Relaxed structures: P-3m1 Nd2O2Se(01-11) on P4/mmm K2PdCl4(111)

2 cells of Nd2O2Se(01-11) on 1 of K2PdCl4(111), with [2-1-10] along [01-1]; the film is strained by +1.1% and −0.1% in the plane and −0.3% along its normal. The learned potential PET-MAD placed the film on the substrate, for up to three pairs of terminations. DFT then relaxed up to 6 Å on each side of the interface, with the rest of the substrate held and the rest of the film rigid, and the same atoms of each slab alone.

The interface (24 Cl, 12 K, 24 Nd, 24 O, 6 Pd and 12 Se atoms), relaxed in r2SCAN+rVV10:
102
Lattice="8.0715 0 0 -1.9933 7.8215 0 0 0 50.4" pbc="T T F"
Cl 6.5 1.218 6.771
K 4.029 0.141 8.234
Pd 7.952 0.09 8.171
Cl 1.327 1.905 8.155
K 6.932 3.882 8.236
Cl 4.553 6.061 8.165
Cl -0.602 6.741 9.507
Cl 4.53 2.749 9.904
K 1.922 1.602 11.308
Pd 5.972 1.633 11.335
Cl -0.672 3.462 11.329
K 4.999 5.561 11.313
Cl 2.558 7.62 11.331
Cl 7.401 0.521 12.782
Cl 2.566 4.278 12.985
Cl 2.566 1.346 14.442
K -0.049 3.174 14.442
Pd 3.987 3.174 14.442
Cl 5.407 5.002 14.442
K 2.99 7.085 14.442
Cl 5.407 2.07 15.899
Cl 0.573 5.827 16.102
K 2.99 0.813 17.559
Cl 0.573 2.895 17.559
Pd 1.993 4.723 17.559
K 6.029 4.723 17.559
Cl 3.414 6.551 17.559
Cl 3.414 3.619 19.016
Cl -1.421 7.376 19.219
Cl 3.429 0.272 20.649
K 0.988 2.345 20.7
Cl 6.646 4.447 20.704
Pd 0.012 6.266 20.67
K 4.061 6.281 20.737
Cl 1.451 5.15 22.101
Cl 6.595 1.144 22.462
Pd 0.025 -0.001 23.829
K 3.998 0.057 23.752
K 7.058 3.857 23.816
Cl 1.482 1.834 23.857
Cl 4.61 6.055 24.088
Cl -0.407 6.503 24.963
O 3.846 0.366 26.435
O 7.761 0.454 26.631
Nd 1.771 1.375 27.024
Se 3.785 3.795 26.984
Se -0.255 3.768 27.07
Nd 5.78 1.408 27.177
Nd 1.77 6.107 27.416
Nd 5.809 6.128 27.381
O -0.213 7.109 28.179
O 3.769 7.084 28.214
O 1.775 1.932 29.358
O 5.788 1.932 29.433
Nd -0.245 2.972 30.118
Nd 3.767 2.981 30.124
Se 1.766 5.293 30.294
Se 5.812 5.295 30.276
Nd -0.231 7.635 30.436
Nd 3.804 7.615 30.469
O 3.776 0.852 31.186
O 7.827 0.853 31.181
O -0.265 3.447 32.482
O 3.771 3.447 32.482
Nd 1.712 4.511 33.243
Nd 5.748 4.511 33.243
Se -0.243 6.82 33.372
Se 3.793 6.82 33.372
Nd -0.212 1.306 33.502
Nd 3.824 1.306 33.502
O 1.768 2.369 34.266
O 5.803 2.369 34.266
O 1.758 4.972 35.574
O 5.794 4.972 35.574
Nd -0.301 6.035 36.335
Nd 3.735 6.035 36.335
Se 3.773 0.523 36.464
Se 7.809 0.523 36.464
Nd 1.81 2.831 36.594
Nd 5.846 2.831 36.594
O -0.245 3.894 37.358
O 3.79 3.894 37.358
O -0.255 6.496 38.666
O 3.781 6.496 38.666
Nd 1.765 7.563 39.441
Nd 5.801 7.563 39.441
Se 1.757 2.068 39.614
Se 5.793 2.068 39.614
Nd -0.252 4.372 39.78
Nd 3.784 4.372 39.78
O 1.763 5.437 40.559
O 5.799 5.437 40.559
O 3.765 0.247 41.753
O 7.801 0.247 41.753
Nd 1.747 1.265 42.54
Nd 5.783 1.265 42.54
Nd 1.766 5.952 42.927
Nd 5.802 5.952 42.927
Se -0.258 3.551 42.987
Se 3.778 3.551 42.987
O -0.251 7.013 43.485
O 3.785 7.013 43.485

The strained slab of P-3m1 Nd2O2Se(01-11) alone (24 Nd, 24 O and 12 Se atoms), relaxed in r2SCAN+rVV10:
60
Lattice="8.0715 0 0 -1.9933 7.8215 0 0 0 30.24" pbc="T T F"
O 3.778 0.308 6.728
O 7.814 0.308 6.728
Se -0.246 3.765 7.214
Se 3.79 3.765 7.214
Nd 1.762 1.333 7.284
Nd 5.798 1.333 7.284
Nd 1.781 6.053 7.659
Nd 5.817 6.053 7.659
O -0.236 7.056 8.409
O 3.8 7.056 8.409
O 1.769 1.895 9.574
O 5.805 1.895 9.574
Nd -0.251 2.945 10.312
Nd 3.785 2.945 10.312
Se 1.777 5.263 10.515
Se 5.813 5.263 10.515
Nd -0.226 7.601 10.662
Nd 3.81 7.601 10.662
O 3.79 0.826 11.382
O 7.826 0.826 11.382
O -0.259 3.411 12.693
O 3.776 3.411 12.693
Nd 1.718 4.475 13.454
Nd 5.753 4.475 13.454
Se -0.237 6.784 13.583
Se 3.798 6.784 13.583
Nd -0.207 1.271 13.713
Nd 3.829 1.271 13.713
O 1.773 2.333 14.477
O 5.809 2.333 14.477
O 1.763 4.936 15.785
O 5.799 4.936 15.785
Nd -0.296 6 16.546
Nd 3.74 6 16.546
Se 3.779 0.488 16.675
Se 7.814 0.488 16.675
Nd 1.816 2.795 16.805
Nd 5.852 2.795 16.805
O -0.24 3.858 17.569
O 3.796 3.858 17.569
O -0.25 6.461 18.877
O 3.786 6.461 18.877
Nd 1.771 7.527 19.652
Nd 5.806 7.527 19.652
Se 1.763 2.032 19.825
Se 5.799 2.032 19.825
Nd -0.246 4.336 19.991
Nd 3.789 4.336 19.991
O 1.768 5.401 20.769
O 5.804 5.401 20.769
O 3.77 0.211 21.964
O 7.806 0.211 21.964
Nd 1.752 1.23 22.75
Nd 5.788 1.23 22.75
Nd 1.772 5.916 23.138
Nd 5.808 5.916 23.138
Se -0.252 3.515 23.198
Se 3.783 3.515 23.198
O -0.245 6.978 23.695
O 3.79 6.978 23.695
